Relaxed structures: Im-3m W(110) on I4/mmm TiH2(112)

2 cells of W(110) on 1 of TiH2(112), with [001] along [11-1]; the film is strained by +1.1% and −2.7% in the plane and +0.8% along its normal. The learned potential PET-MAD placed the film on the substrate, for up to three pairs of terminations. DFT then relaxed up to 6 Å on each side of the interface, with the rest of the substrate held and the rest of the film rigid, and the same atoms of each slab alone.

The interface (14 H, 7 Ti and 12 W atoms), relaxed in r2SCAN+rVV10:
33
Lattice="3.073 0 0 0 4.5169 0 0 0 35.84" pbc="T T F"
H 2.061 1.082 6.646
H 2.064 3.429 6.648
Ti 0.531 4.515 7.061
Ti 2.041 2.256 8.204
H 0.505 1.2 8.36
H 0.505 3.314 8.36
H 1.995 1.142 9.786
H 1.994 3.369 9.786
Ti 0.46 4.516 9.812
H 0.37 1.129 11.312
Ti 1.907 2.258 11.312
H 0.37 3.388 11.312
Ti 0.308 4.504 12.821
H 1.851 1.141 12.869
H 1.852 3.368 12.864
H 0.28 1.14 14.361
H 0.281 3.362 14.418
Ti 1.811 2.238 14.46
Ti 0.263 0.041 15.896
H 1.802 1.142 15.923
H 1.803 3.435 16.284
W 0.276 1.806 18.14
W 1.81 4.04 18.159
W 1.813 1.772 20.351
W 0.276 4.044 20.37
W 0.276 1.77 22.602
W 1.813 4.023 22.617
W 1.814 1.762 24.861
W 0.277 4.02 24.861
W 0.28 1.76 27.101
W 1.817 4.018 27.101
W 1.822 1.758 29.274
W 0.286 4.016 29.274

The slab of I4/mmm TiH2(112) alone (14 H and 7 Ti atoms), relaxed in r2SCAN+rVV10:
21
Lattice="3.073 0 0 0 4.5169 0 0 0 22.4" pbc="T T F"
H 2.061 1.082 6.533
H 2.064 3.429 6.535
Ti 0.531 4.515 6.947
Ti 2.041 2.256 8.091
H 0.505 1.2 8.247
H 0.505 3.314 8.246
H 1.995 1.142 9.673
H 1.994 3.369 9.673
Ti 0.46 4.516 9.699
H 0.37 1.129 11.199
Ti 1.907 2.258 11.199
H 0.37 3.388 11.199
Ti 0.34 0 12.716
H 1.877 1.157 12.731
H 1.877 3.36 12.73
H 0.314 1.197 14.19
H 0.314 3.32 14.19
Ti 1.851 2.259 14.352
Ti 0.292 0 15.514
H 1.832 1.099 15.891
H 1.832 3.418 15.891

The strained slab of Im-3m W(110) alone (12 W atoms), relaxed in r2SCAN+rVV10:
12
Lattice="3.073 0 0 0 4.5169 0 0 0 25.6" pbc="T T F"
W 0.288 1.734 7.236
W 1.824 3.993 7.236
W 1.822 1.734 9.42
W 0.286 3.993 9.42
W 0.285 1.736 11.677
W 1.821 3.994 11.677
W 1.821 1.736 13.929
W 0.284 3.995 13.929
W 0.287 1.734 16.169
W 1.824 3.992 16.169
W 1.829 1.732 18.342
W 0.293 3.991 18.342
